Relaxed surfaces of InSiS3 (P-31m)

Miller indices refer to the conventional cell with roughly a = 6.3 Å, c = 7.2 Å. A slab's termination, or an adsorbate's site, needn't be the most stable one. Unless it was free, the lattice is the bulk crystal's, which may come from another functional.

A (0001) slab (6 In, 18 S and 6 Si atoms), relaxed in r2SCAN+rVV10 with the first 10 atoms held:
30
Lattice="6.2292 0 0 -3.1146 5.3947 0 0 0 30.7629" pbc="T T F"
S 4.155 0 13.679
S 1.037 1.796 13.679
S -2.078 3.598 13.679
Si 0 0 14.248
In 3.115 1.798 15.381
In 0 3.596 15.381
Si 0 0 16.515
S 2.074 0 17.084
S -1.037 1.796 17.084
S 2.078 3.598 17.084
S 4.162 0 7.176
S 1.033 1.79 7.176
S -2.081 3.605 7.176
Si 0 0 7.725
In 3.115 1.798 8.853
In 0 3.596 8.853
Si 0 0 9.977
S 2.067 0 10.53
S -1.033 1.79 10.53
S 2.081 3.605 10.53
S 4.162 0 20.233
S 1.033 1.79 20.233
S -2.081 3.605 20.233
Si 0 0 20.786
In 3.115 1.798 21.91
In 0 3.596 21.91
Si 0 0 23.038
S 2.067 0 23.587
S -1.033 1.79 23.587
S 2.081 3.605 23.587
